Relaxed structures from a DFT study of these cases:
- a 2-atom Co cluster on bare GaN(10-10)
- a single Co adatom on bare GaN(10-10)
- a 3-atom Co cluster on bare GaN(10-10)
- a 4-atom Co cluster on bare GaN(10-10)
- a 5-atom Co cluster on bare GaN(10-10)
- a 6-atom Co cluster on bare GaN(10-10)

They can include metastable forms and reference structures, such as a clean host or a free molecule. Learned potentials proposed many of the starting structures, and made any amorphous part.

A slab (Co6Ga48N48, net moment 10.4 μB), relaxed in PBEsol with the first 48 atoms held:
102
Lattice="10.8451 0 0 -4.9375 9.0948 0 0 0 27.6" pbc="T T F"
N 8.517 0.959 2
N 0.464 2.475 2
N 3.256 3.991 2
N 6.048 5.507 2
N -2.005 7.022 2
N 0.787 8.538 2
Ga 1.319 0.9 2.248
Ga 4.111 2.416 2.248
Ga 6.903 3.932 2.248
Ga -1.15 5.448 2.248
Ga 1.642 6.964 2.248
Ga 4.434 8.479 2.248
Ga 6.825 0.746 2.797
Ga -1.228 2.262 2.797
Ga 1.564 3.778 2.797
Ga 4.356 5.293 2.797
Ga -3.697 6.809 2.797
Ga -0.904 8.325 2.797
N 3.105 0.939 2.882
N 5.898 2.455 2.882
N -2.156 3.97 2.882
N 0.637 5.486 2.882
N 3.429 7.002 2.882
N -4.624 8.518 2.882
N 7.118 0.207 4.729
N -0.935 1.723 4.729
N 1.857 3.238 4.729
N 4.649 4.754 4.729
N -3.404 6.27 4.729
N -0.612 7.786 4.729
Ga -0.011 0.02 4.779
Ga 2.781 1.536 4.779
Ga 5.573 3.052 4.779
Ga -2.48 4.567 4.779
Ga 0.312 6.083 4.779
Ga 3.105 7.599 4.779
N 1.699 0.199 5.649
Ga 8.215 1.514 5.622
N 4.491 1.715 5.649
Ga 0.162 3.03 5.622
N 7.284 3.231 5.649
Ga 2.955 4.546 5.622
N -0.77 4.747 5.649
Ga 5.747 6.062 5.622
N 2.023 6.263 5.649
Ga -2.306 7.578 5.622
N 4.815 7.778 5.649
Ga 0.486 9.093 5.622
Ga 1.404 0.775 7.492
N 8.51 0.955 7.481
Ga 4.199 2.274 7.524
N 0.463 2.48 7.483
Ga 6.971 3.794 7.501
N 3.265 3.994 7.501
Ga -1.078 5.313 7.502
N 6.041 5.501 7.458
Ga 1.709 6.823 7.513
N -1.996 7.027 7.461
Ga 4.496 8.337 7.493
N 0.783 8.545 7.506
Ga 7.13 6.841 8.332
Ga 6.827 0.78 8.41
N 3.086 0.964 8.428
Ga 9.593 2.274 8.37
N 5.9 2.49 8.444
Ga 1.552 3.801 8.368
N 8.681 3.979 8.399
Ga 4.375 5.322 8.406
N 0.609 5.501 8.435
N 3.416 7.021 8.407
Ga -0.937 8.335 8.402
N -4.638 8.551 8.362
N 7.442 6.242 10.095
N -0.916 1.706 10.226
Ga 8.344 4.53 10.245
Ga -4.907 9.084 10.212
N 7.148 0.195 10.288
Ga 2.839 1.504 10.329
N 1.871 3.208 10.286
N 4.702 4.736 10.29
Ga 0.341 6.074 10.335
Ga 3.07 7.545 10.288
N -0.629 7.751 10.285
Ga 5.606 2.998 10.362
Ga 5.353 0.114 10.899
Ga 2.916 4.683 10.894
Ga 0.099 3.114 10.96
N 1.728 0.162 11.122
N 4.817 7.726 11.058
N 4.505 1.703 11.183
N -0.784 4.743 11.237
Ga 5.847 6.06 11.235
N 2.022 6.245 11.167
Ga -2.352 7.462 11.216
Ga 8.296 1.436 11.332
N 7.336 3.173 11.269
Co 7.104 4.459 12.632
Co -1.806 5.525 12.643
Co 4.834 8.631 12.639
Co -3.786 9.012 12.853
Co -3.648 6.727 13.227
Co 5.924 8.169 14.482

A slab (Co6Ga48N48, net moment 10.5 μB), relaxed in rev-vdW-DF2 with the first 48 atoms held:
102
Lattice="10.8451 0 0 -4.9375 9.0948 0 0 0 27.6" pbc="T T F"
N 8.517 0.959 2
N 0.464 2.475 2
N 3.256 3.991 2
N 6.048 5.507 2
N -2.005 7.022 2
N 0.787 8.538 2
Ga 1.319 0.9 2.248
Ga 4.111 2.416 2.248
Ga 6.903 3.932 2.248
Ga -1.15 5.448 2.248
Ga 1.642 6.964 2.248
Ga 4.434 8.479 2.248
Ga 6.825 0.746 2.797
Ga -1.228 2.262 2.797
Ga 1.564 3.778 2.797
Ga 4.356 5.293 2.797
Ga -3.697 6.809 2.797
Ga -0.904 8.325 2.797
N 3.105 0.939 2.882
N 5.898 2.455 2.882
N -2.156 3.97 2.882
N 0.637 5.486 2.882
N 3.429 7.002 2.882
N -4.624 8.518 2.882
N 7.118 0.207 4.729
N -0.935 1.723 4.729
N 1.857 3.238 4.729
N 4.649 4.754 4.729
N -3.404 6.27 4.729
N -0.612 7.786 4.729
Ga -0.011 0.02 4.779
Ga 2.781 1.536 4.779
Ga 5.573 3.052 4.779
Ga -2.48 4.567 4.779
Ga 0.312 6.083 4.779
Ga 3.105 7.599 4.779
N 1.699 0.199 5.649
Ga 8.215 1.514 5.622
N 4.491 1.715 5.649
Ga 0.162 3.03 5.622
N 7.284 3.231 5.649
Ga 2.955 4.546 5.622
N -0.77 4.747 5.649
Ga 5.747 6.062 5.622
N 2.023 6.263 5.649
Ga -2.306 7.578 5.622
N 4.815 7.778 5.649
Ga 0.486 9.093 5.622
Ga 1.407 0.771 7.51
N 8.51 0.955 7.495
Ga 4.2 2.271 7.543
N 0.463 2.48 7.498
Ga 6.971 3.789 7.518
N 3.265 3.995 7.516
Ga -1.074 5.311 7.519
N 6.041 5.502 7.474
Ga 1.712 6.821 7.532
N -1.997 7.027 7.477
Ga 4.497 8.333 7.51
N 0.783 8.546 7.52
Ga 6.829 0.775 8.445
Ga 9.597 2.269 8.406
Ga 1.553 3.797 8.403
N 8.682 3.979 8.429
Ga 4.376 5.317 8.44
Ga 7.135 6.832 8.373
N 3.417 7.022 8.447
Ga -0.934 8.332 8.435
N -4.638 8.547 8.395
N 3.086 0.964 8.466
N 5.899 2.49 8.481
N 0.61 5.503 8.472
N 7.443 6.241 10.153
N 7.148 0.201 10.336
N -0.923 1.705 10.274
N 1.869 3.212 10.333
Ga 8.349 4.522 10.286
N 4.702 4.74 10.338
Ga 3.078 7.547 10.343
N -0.631 7.752 10.332
Ga -4.91 9.079 10.252
Ga 2.837 1.502 10.383
Ga 5.607 2.997 10.412
Ga 0.342 6.07 10.387
Ga 5.358 0.107 10.987
Ga 2.919 4.678 10.984
Ga 0.103 3.099 11.054
N 4.821 7.739 11.141
N 1.716 0.165 11.192
N 2.021 6.253 11.245
N 4.502 1.707 11.259
N 7.332 3.191 11.337
N -0.791 4.743 11.306
Ga 5.845 6.06 11.309
Ga -2.351 7.467 11.287
Ga 8.293 1.439 11.417
Co 7.104 4.461 12.744
Co -1.786 5.533 12.751
Co 4.811 8.64 12.753
Co -3.797 9.078 12.951
Co -3.654 6.759 13.336
Co 5.927 8.237 14.625
